Relaxed structures from a DFT study of H on Se's site in free-standing monolayer 2H-MoSe2

They can include metastable forms and reference structures, such as a clean host or a free molecule. Learned potentials proposed many of the starting structures, and made any amorphous part.

A slab (HMo36Se71, charge -2, net moment 1 μB), relaxed in HSE06:
108
Lattice="19.6876 0 0 -9.8438 17.05 0 0 0 19" pbc="T T F"
Se 0.001 1.898 7.754
Se 3.347 1.885 7.82
Se 16.359 1.87 7.845
Se 1.658 4.774 7.831
Se 6.587 1.893 7.914
Se 9.848 1.893 7.939
Se 13.114 1.89 7.927
Se -1.639 4.73 7.87
Se 4.94 4.746 7.903
Se 8.216 4.74 7.939
Se 11.49 4.738 7.946
Se 14.768 4.733 7.926
Se -3.279 7.571 7.935
Se -0.001 7.585 7.908
Se 3.29 7.594 7.913
Se 6.572 7.589 7.94
Se -1.644 10.418 7.939
Se 1.637 10.422 7.932
Se 4.923 10.424 7.94
Se 8.208 10.431 7.948
Se -6.567 13.272 7.937
Se -3.279 13.253 7.938
Se -0.006 13.254 7.937
Se 3.267 13.251 7.931
Se 6.556 13.261 7.928
Se 9.843 13.277 7.931
Se -8.202 16.115 7.874
Se -4.901 16.091 7.901
Se -1.633 16.094 7.929
Se 1.626 16.093 7.93
Se 4.882 16.081 7.899
Se 8.169 16.096 7.859
Se 9.851 7.586 7.954
Se 13.13 7.581 7.953
Se -4.924 10.42 7.952
Se 11.487 10.43 7.954
Mo 1.674 2.824 9.369
Mo 18.038 2.752 9.449
Mo 3.302 0.029 9.514
Mo 19.637 0.068 9.463
Mo 4.924 2.837 9.533
Mo 0.02 5.666 9.52
Mo 3.279 5.682 9.531
Mo 6.526 17.044 9.521
Mo 8.206 2.84 9.582
Mo 11.487 2.838 9.588
Mo 14.777 2.826 9.557
Mo -3.261 5.657 9.559
Mo 6.568 5.686 9.575
Mo 9.85 5.685 9.596
Mo 13.136 5.678 9.591
Mo -4.912 8.52 9.596
Mo -1.633 8.517 9.577
Mo 1.64 8.521 9.567
Mo 4.92 8.526 9.583
Mo 8.206 8.534 9.597
Mo 11.49 8.532 9.603
Mo -6.563 11.382 9.597
Mo -3.279 11.365 9.594
Mo -0.002 11.361 9.587
Mo 3.275 11.364 9.586
Mo 6.56 11.377 9.59
Mo 9.844 11.388 9.593
Mo -8.213 14.249 9.563
Mo -4.918 14.216 9.576
Mo -1.641 14.205 9.586
Mo 1.633 14.202 9.584
Mo 4.907 14.206 9.571
Mo 8.195 14.235 9.56
Mo -3.276 17.047 9.565
Mo -0.003 17.044 9.584
Mo 3.269 17.038 9.57
H -0.456 1.692 10.396
Se 3.193 1.914 11.147
Se -1.579 4.62 11.147
Se 1.62 4.621 11.129
Se 6.536 1.894 11.212
Se 9.842 1.89 11.234
Se 13.146 1.885 11.22
Se 16.463 1.87 11.183
Se 4.9 4.723 11.19
Se 8.196 4.733 11.233
Se 11.496 4.73 11.24
Se 14.8 4.712 11.216
Se -3.256 7.541 11.226
Se 0.01 7.531 11.2
Se 3.267 7.548 11.213
Se 6.556 7.574 11.233
Se 9.846 7.582 11.246
Se 13.138 7.571 11.244
Se -4.919 10.422 11.243
Se -1.637 10.404 11.236
Se 1.638 10.402 11.23
Se 4.918 10.419 11.234
Se 8.203 10.438 11.241
Se 11.484 10.439 11.246
Se -6.579 13.305 11.226
Se -3.287 13.268 11.236
Se -0.004 13.256 11.236
Se 3.278 13.259 11.231
Se 6.566 13.29 11.222
Se 9.84 13.314 11.22
Se -4.944 16.129 11.2
Se -1.651 16.105 11.229
Se 1.639 16.099 11.231
Se 4.925 16.107 11.207
Se -8.25 16.228 11.156
Se 8.216 16.184 11.175

A slab (HMo36Se71, charge +1), relaxed in rev-vdW-DF2:
108
Lattice="19.8217 0 0 -9.9108 17.1661 0 0 0 19" pbc="T T F"
Se -0.001 1.908 7.731
Se 3.293 1.932 7.849
Se 16.529 1.933 7.849
Se -1.669 4.748 7.849
Se 1.668 4.747 7.85
Se -8.286 16.21 7.849
Se 8.286 16.209 7.849
Se 6.603 1.917 7.903
Se 9.91 1.914 7.914
Se 13.218 1.917 7.903
Se 4.958 4.771 7.901
Se 8.26 4.772 7.917
Se 11.561 4.772 7.917
Se 14.862 4.771 7.902
Se -3.311 7.622 7.903
Se -0.001 7.622 7.889
Se 3.309 7.622 7.903
Se 6.61 7.629 7.917
Se 9.91 7.63 7.921
Se 13.21 7.629 7.917
Se -4.962 10.487 7.914
Se -1.656 10.486 7.904
Se 1.655 10.486 7.904
Se 4.961 10.487 7.913
Se 8.261 10.487 7.916
Se 11.56 10.488 7.917
Se -6.618 13.35 7.903
Se 6.617 13.35 7.903
Se 9.91 13.347 7.901
Se -3.31 13.351 7.905
Se -0.001 13.352 7.905
Se 3.309 13.351 7.904
Se -4.962 16.216 7.889
Se -1.654 16.218 7.905
Se 1.654 16.218 7.904
Se 4.961 16.216 7.889
Mo 3.257 0.028 9.524
Mo 16.566 0.028 9.523
Mo 0 0.08 9.479
Mo -1.583 2.822 9.48
Mo 1.582 2.822 9.479
Mo -0.001 5.667 9.524
Mo 6.593 0.009 9.57
Mo 9.911 0.004 9.58
Mo 13.228 0.009 9.57
Mo 4.927 2.861 9.567
Mo 8.251 2.864 9.586
Mo 11.57 2.864 9.586
Mo 14.893 2.861 9.567
Mo -3.29 5.7 9.567
Mo 3.289 5.699 9.567
Mo 6.602 5.719 9.587
Mo 9.91 5.723 9.594
Mo 13.219 5.72 9.587
Mo -1.653 8.567 9.57
Mo 1.652 8.567 9.57
Mo 4.953 8.576 9.586
Mo 8.259 8.583 9.594
Mo 11.562 8.583 9.594
Mo 14.867 8.576 9.586
Mo -3.307 11.442 9.58
Mo 0 11.438 9.575
Mo 3.306 11.443 9.579
Mo 6.613 11.45 9.585
Mo 13.208 11.45 9.586
Mo 9.91 11.45 9.587
Mo -8.273 14.329 9.566
Mo -4.971 14.313 9.57
Mo -1.657 14.308 9.575
Mo 1.657 14.308 9.575
Mo 4.969 14.313 9.569
Mo 8.272 14.329 9.567
H 0.003 1.906 10.405
Se 3.21 1.913 11.198
Se 6.58 1.908 11.247
Se 13.241 1.908 11.246
Se 16.611 1.912 11.198
Se -1.61 4.687 11.198
Se 1.609 4.686 11.198
Se 4.938 4.759 11.25
Se 14.883 4.759 11.249
Se -3.291 7.607 11.247
Se -0.001 7.578 11.221
Se 3.29 7.607 11.246
Se -1.651 10.478 11.246
Se 1.65 10.478 11.245
Se -6.622 13.374 11.246
Se -3.315 13.359 11.245
Se 0 13.352 11.245
Se 3.314 13.359 11.245
Se 6.62 13.374 11.246
Se 9.91 13.371 11.249
Se -5 16.239 11.221
Se -1.664 16.218 11.246
Se 1.664 16.217 11.245
Se 5.001 16.239 11.22
Se -8.31 16.291 11.197
Se 8.309 16.29 11.198
Se 9.911 1.908 11.256
Se 8.253 4.766 11.264
Se 11.568 4.766 11.264
Se 6.601 7.626 11.264
Se 9.91 7.63 11.269
Se 13.219 7.627 11.264
Se -4.956 10.491 11.256
Se 4.955 10.491 11.255
Se 8.259 10.497 11.264
Se 11.562 10.497 11.263

A slab (HMo36Se71, net moment 1 μB), relaxed in r2SCAN+rVV10:
108
Lattice="19.822 0 0 -9.911 17.1663 0 0 0 19" pbc="T T F"
Se -0.008 1.912 7.738
Se 16.494 1.903 7.838
Se -1.66 4.791 7.838
Se 3.303 1.921 7.862
Se 6.606 1.913 7.926
Se 9.908 1.909 7.935
Se 13.207 1.908 7.916
Se 1.662 4.742 7.885
Se 4.957 4.767 7.929
Se 8.258 4.77 7.943
Se 11.557 4.77 7.936
Se 14.858 4.773 7.906
Se -3.308 7.635 7.916
Se 0.007 7.631 7.911
Se 3.309 7.618 7.935
Se 6.609 7.628 7.95
Se 9.908 7.631 7.949
Se 13.21 7.633 7.936
Se -4.959 10.492 7.935
Se -1.649 10.49 7.928
Se 1.66 10.487 7.936
Se 4.963 10.486 7.949
Se 8.261 10.49 7.95
Se 11.561 10.491 7.943
Se -3.3 13.347 7.926
Se 0.006 13.348 7.933
Se 3.311 13.346 7.936
Se -6.613 13.35 7.926
Se 6.62 13.353 7.935
Se 9.913 13.351 7.929
Se -8.271 16.206 7.862
Se -4.946 16.207 7.904
Se -1.647 16.212 7.926
Se 1.654 16.21 7.928
Se 4.958 16.206 7.911
Se 8.287 16.217 7.885
Mo -1.632 2.849 9.421
Mo 3.279 0.014 9.525
Mo 16.548 0.019 9.53
Mo 0.056 0.093 9.483
Mo 1.599 2.766 9.482
Mo 14.885 2.858 9.549
Mo -3.291 5.707 9.549
Mo -0.002 5.687 9.53
Mo 6.602 0.001 9.574
Mo 9.913 -0.001 9.587
Mo 13.226 0.003 9.574
Mo 4.928 2.852 9.573
Mo 8.252 2.859 9.593
Mo 11.568 2.86 9.587
Mo 3.291 5.692 9.576
Mo 6.601 5.714 9.6
Mo 9.91 5.72 9.602
Mo 13.219 5.72 9.584
Mo -4.952 8.579 9.587
Mo -1.649 8.571 9.574
Mo 1.652 8.569 9.584
Mo 4.952 8.573 9.603
Mo 8.259 8.583 9.608
Mo 11.564 8.585 9.602
Mo -3.302 11.443 9.587
Mo 0.003 11.439 9.589
Mo 3.308 11.442 9.597
Mo -6.609 11.451 9.593
Mo 6.614 11.452 9.603
Mo 9.915 11.453 9.6
Mo -8.265 14.334 9.573
Mo -4.959 14.309 9.574
Mo -1.651 14.305 9.584
Mo 1.658 14.305 9.589
Mo 4.967 14.312 9.584
Mo 8.279 14.331 9.576
H 0.091 1.855 10.378
Se 3.22 1.888 11.199
Se 6.582 1.902 11.236
Se 9.914 1.905 11.245
Se 13.246 1.91 11.228
Se 16.611 1.923 11.167
Se -1.619 4.68 11.167
Se 1.601 4.659 11.174
Se 4.933 4.748 11.243
Se 11.574 4.763 11.249
Se 14.891 4.754 11.217
Se -3.29 7.601 11.228
Se -0.002 7.582 11.216
Se 3.287 7.597 11.244
Se 13.225 7.622 11.249
Se -4.952 10.489 11.245
Se -1.65 10.476 11.239
Se 1.651 10.477 11.246
Se -6.615 13.376 11.236
Se -3.309 13.356 11.238
Se 0.002 13.351 11.243
Se 3.315 13.359 11.246
Se 6.627 13.382 11.244
Se 9.917 13.381 11.243
Se -4.986 16.23 11.21
Se -1.659 16.215 11.238
Se 1.666 16.218 11.239
Se 4.995 16.237 11.216
Se -8.284 16.295 11.199
Se 8.329 16.311 11.174
Se 8.255 4.761 11.257
Se 6.602 7.621 11.261
Se 9.915 7.627 11.262
Se 4.957 10.489 11.257
Se 8.264 10.499 11.261
Se 11.568 10.498 11.257

A slab (HMo36Se71, net moment 1 μB), relaxed in rev-vdW-DF2:
108
Lattice="19.8217 0 0 -9.9108 17.1661 0 0 0 19" pbc="T T F"
Se -0.004 1.91 7.721
Se 3.306 1.921 7.847
Se 16.498 1.911 7.83
Se -1.665 4.782 7.831
Se -8.272 16.205 7.85
Se 6.605 1.913 7.914
Se 9.908 1.911 7.923
Se 13.208 1.911 7.905
Se 1.66 4.74 7.872
Se 4.955 4.766 7.915
Se 8.257 4.771 7.929
Se 11.556 4.771 7.924
Se 14.857 4.774 7.896
Se -3.31 7.633 7.905
Se 0.004 7.628 7.896
Se 3.307 7.618 7.918
Se 6.608 7.628 7.935
Se 9.908 7.632 7.935
Se 13.209 7.634 7.924
Se -4.96 10.491 7.923
Se -1.651 10.489 7.915
Se 1.658 10.487 7.92
Se 4.961 10.487 7.932
Se 8.261 10.491 7.935
Se 11.56 10.492 7.93
Se -3.302 13.347 7.913
Se 0.004 13.349 7.918
Se 3.309 13.348 7.92
Se -6.614 13.351 7.914
Se 6.619 13.355 7.918
Se 9.912 13.353 7.915
Se -4.947 16.208 7.892
Se -1.648 16.213 7.913
Se 1.653 16.212 7.914
Se 4.958 16.209 7.896
Se 8.288 16.221 7.872
Mo -1.625 2.841 9.433
Mo 3.278 0.016 9.528
Mo 16.546 0.027 9.531
Mo 0.059 0.097 9.486
Mo 1.603 2.761 9.483
Mo -0.009 5.684 9.531
Mo 6.601 0.002 9.577
Mo 9.912 0 9.589
Mo 13.225 0.005 9.576
Mo 4.926 2.851 9.576
Mo 8.251 2.86 9.596
Mo 11.567 2.861 9.591
Mo 14.885 2.859 9.555
Mo -3.293 5.706 9.555
Mo 3.289 5.695 9.576
Mo 6.6 5.714 9.601
Mo 9.909 5.721 9.604
Mo 13.217 5.72 9.588
Mo -4.953 8.579 9.591
Mo -1.65 8.571 9.576
Mo 1.65 8.569 9.583
Mo 4.95 8.574 9.602
Mo 8.258 8.584 9.609
Mo 11.562 8.586 9.604
Mo -3.303 11.443 9.589
Mo 0.002 11.439 9.589
Mo 3.306 11.443 9.596
Mo -6.611 11.451 9.596
Mo 6.613 11.454 9.602
Mo 9.914 11.455 9.601
Mo -8.265 14.336 9.577
Mo -4.96 14.309 9.577
Mo -1.652 14.305 9.586
Mo 1.657 14.306 9.588
Mo 4.966 14.314 9.583
Mo 8.275 14.332 9.576
H -0.017 1.92 10.365
Se 3.219 1.887 11.22
Se 13.245 1.91 11.246
Se 16.61 1.923 11.19
Se -1.62 4.678 11.188
Se 1.602 4.657 11.187
Se 14.888 4.756 11.239
Se -3.29 7.601 11.247
Se -0.003 7.58 11.231
Se -4.987 16.231 11.228
Se 4.996 16.239 11.231
Se -8.285 16.298 11.22
Se 8.328 16.313 11.188
Se 6.581 1.903 11.254
Se 9.913 1.905 11.263
Se 4.931 4.75 11.259
Se 8.253 4.762 11.274
Se 11.571 4.764 11.268
Se 3.285 7.599 11.259
Se 6.6 7.622 11.276
Se 9.912 7.629 11.279
Se 13.223 7.624 11.268
Se -4.953 10.49 11.264
Se -1.65 10.476 11.256
Se 1.65 10.477 11.26
Se 4.955 10.49 11.27
Se 8.261 10.501 11.276
Se 11.565 10.499 11.274
Se -6.616 13.377 11.254
Se -3.309 13.357 11.255
Se 0.001 13.351 11.258
Se 3.314 13.36 11.26
Se 6.624 13.383 11.259
Se 9.914 13.383 11.259
Se -1.659 16.215 11.255
Se 1.665 16.218 11.256

A slab (HMo36Se71, charge -1, net moment 2 μB), relaxed in rev-vdW-DF2:
108
Lattice="19.8217 0 0 -9.9108 17.1661 0 0 0 19" pbc="T T F"
Se 0 1.907 7.718
Se 3.315 1.908 7.848
Se 16.506 1.908 7.847
Se -1.658 4.778 7.847
Se 1.658 4.778 7.847
Se -8.254 16.202 7.848
Se 8.253 16.201 7.847
Se 6.608 1.909 7.917
Se 9.911 1.909 7.933
Se 13.213 1.909 7.917
Se 4.956 4.768 7.912
Se 8.259 4.768 7.936
Se 11.563 4.768 7.936
Se 14.866 4.768 7.912
Se -3.305 7.629 7.917
Se 0 7.64 7.899
Se 3.306 7.629 7.917
Se 6.607 7.629 7.936
Se 9.911 7.629 7.942
Se 13.215 7.629 7.936
Se -4.957 10.49 7.933
Se -1.653 10.494 7.923
Se 1.653 10.494 7.923
Se 4.957 10.489 7.933
Se 8.259 10.49 7.936
Se 11.563 10.49 7.936
Se -6.608 13.35 7.917
Se -3.301 13.348 7.923
Se 3.301 13.348 7.923
Se 6.608 13.349 7.917
Se 0 13.351 7.926
Se 9.911 13.351 7.912
Se -4.946 16.207 7.899
Se -1.648 16.212 7.923
Se 1.648 16.211 7.923
Se 4.946 16.207 7.899
Mo 3.286 0.01 9.535
Mo 16.535 0.01 9.534
Mo -0.001 0.058 9.454
Mo -1.602 2.832 9.454
Mo 1.601 2.832 9.454
Mo 0 5.702 9.534
Mo 6.602 -0.001 9.585
Mo 13.22 -0.001 9.585
Mo 4.93 2.854 9.569
Mo 8.252 2.858 9.602
Mo 11.57 2.858 9.602
Mo 14.892 2.854 9.568
Mo -3.285 5.704 9.569
Mo 3.285 5.704 9.569
Mo 6.599 5.717 9.6
Mo 9.911 5.719 9.611
Mo 13.223 5.717 9.6
Mo -4.949 8.578 9.602
Mo -1.648 8.579 9.585
Mo 1.648 8.579 9.585
Mo 4.949 8.578 9.602
Mo 8.257 8.584 9.611
Mo 11.565 8.584 9.611
Mo -3.302 11.445 9.599
Mo 0 11.443 9.596
Mo 3.302 11.445 9.599
Mo -6.608 11.452 9.602
Mo 6.608 11.452 9.602
Mo 9.911 11.454 9.6
Mo -8.266 14.33 9.569
Mo -4.957 14.31 9.585
Mo -1.653 14.306 9.596
Mo 1.653 14.305 9.596
Mo 4.957 14.31 9.585
Mo 8.265 14.33 9.569
Mo 0 17.164 9.599
H -0.003 1.908 10.332
Se 3.2 1.909 11.198
Se 16.622 1.909 11.198
Se -1.601 4.677 11.198
Se 1.602 4.678 11.199
Se 0 7.59 11.236
Se -4.99 16.232 11.236
Se 4.989 16.232 11.236
Se -8.313 16.302 11.198
Se 8.312 16.301 11.199
Se 6.573 1.904 11.257
Se 9.911 1.905 11.272
Se 13.249 1.904 11.257
Se 14.898 4.75 11.25
Se 4.924 4.75 11.25
Se 8.249 4.762 11.276
Se 11.573 4.762 11.276
Se -3.284 7.601 11.257
Se 3.284 7.601 11.257
Se 6.597 7.623 11.276
Se 9.911 7.629 11.282
Se 13.225 7.623 11.276
Se -4.953 10.491 11.272
Se -1.65 10.48 11.266
Se 1.65 10.48 11.266
Se 4.953 10.491 11.271
Se 8.259 10.502 11.276
Se 11.562 10.502 11.276
Se -6.622 13.382 11.257
Se -3.311 13.358 11.266
Se 0 13.351 11.268
Se 3.311 13.358 11.266
Se 6.622 13.382 11.257
Se 9.911 13.387 11.25
Se -1.662 16.215 11.266
Se 1.662 16.215 11.266

A slab (HMo36Se71, charge -2, net moment 1 μB), relaxed in rev-vdW-DF2:
108
Lattice="19.8217 0 0 -9.9108 17.1661 0 0 0 19" pbc="T T F"
Se -0.004 1.91 7.71
Se 3.335 1.896 7.838
Se 16.482 1.904 7.835
Se -1.667 4.797 7.838
Se -8.236 16.196 7.842
Se 6.609 1.905 7.925
Se 9.908 1.907 7.941
Se 13.205 1.908 7.92
Se 1.647 4.751 7.872
Se 4.949 4.763 7.92
Se 8.254 4.768 7.945
Se 11.556 4.77 7.942
Se 14.855 4.774 7.906
Se -3.309 7.636 7.92
Se 0 7.639 7.899
Se 3.299 7.624 7.923
Se 6.602 7.629 7.948
Se 13.21 7.635 7.943
Se -4.957 10.493 7.941
Se -1.65 10.493 7.929
Se 1.655 10.492 7.932
Se 4.956 10.49 7.944
Se 8.258 10.497 7.949
Se 11.56 10.497 7.945
Se -3.292 13.343 7.926
Se 0.005 13.348 7.933
Se 3.302 13.347 7.932
Se -6.605 13.354 7.926
Se 6.609 13.359 7.924
Se 9.911 13.363 7.921
Se -4.927 16.196 7.894
Se -1.639 16.206 7.926
Se 1.649 16.209 7.928
Se 4.945 16.206 7.899
Se 8.27 16.226 7.872
Se 9.906 7.633 7.953
Mo -1.638 2.845 9.422
Mo 3.312 -0.001 9.53
Mo 16.514 0.027 9.536
Mo 0.073 0.083 9.464
Mo 1.626 2.752 9.458
Mo -0.023 5.708 9.536
Mo 4.927 2.845 9.575
Mo 8.251 2.856 9.61
Mo 11.566 2.858 9.607
Mo 14.882 2.859 9.565
Mo -3.294 5.708 9.564
Mo 3.281 5.701 9.572
Mo 6.593 5.713 9.609
Mo 9.906 5.72 9.619
Mo 13.217 5.72 9.603
Mo -4.951 8.582 9.607
Mo -1.645 8.58 9.589
Mo 1.644 8.578 9.592
Mo 4.942 8.578 9.612
Mo 8.253 8.588 9.621
Mo 11.562 8.589 9.619
Mo -3.298 11.444 9.606
Mo 0.001 11.441 9.604
Mo 3.302 11.445 9.609
Mo -6.607 11.455 9.61
Mo 6.605 11.459 9.612
Mo 9.912 11.464 9.61
Mo -8.26 14.341 9.577
Mo -4.942 14.306 9.588
Mo -1.647 14.302 9.602
Mo 1.654 14.305 9.603
Mo 4.954 14.314 9.592
Mo 8.265 14.337 9.574
Mo -3.298 17.154 9.588
Mo 0.003 17.161 9.606
Mo 3.307 17.161 9.588
H -0.109 1.963 10.314
Se 3.212 1.877 11.225
Se 16.618 1.922 11.196
Se 1.592 4.641 11.175
Se -1.615 4.669 11.192
Se 14.893 4.753 11.247
Se -0.004 7.585 11.242
Se -4.976 16.225 11.239
Se 4.989 16.237 11.243
Se -8.279 16.311 11.223
Se 8.334 16.329 11.178
Se 6.573 1.896 11.261
Se 9.91 1.903 11.277
Se 13.248 1.903 11.259
Se 4.913 4.743 11.255
Se 8.244 4.761 11.284
Se 11.571 4.763 11.28
Se -3.283 7.601 11.259
Se 3.275 7.596 11.266
Se 6.591 7.622 11.283
Se 9.908 7.632 11.29
Se 13.223 7.625 11.28
Se -4.952 10.493 11.278
Se -1.648 10.477 11.273
Se 1.65 10.477 11.274
Se 4.952 10.492 11.281
Se 8.258 10.509 11.284
Se 11.562 10.509 11.284
Se 0.003 13.349 11.274
Se -6.615 13.388 11.261
Se -3.303 13.354 11.274
Se 3.312 13.359 11.274
Se 6.621 13.393 11.266
Se 9.911 13.404 11.257
Se -1.655 16.211 11.273
Se 1.664 16.215 11.273
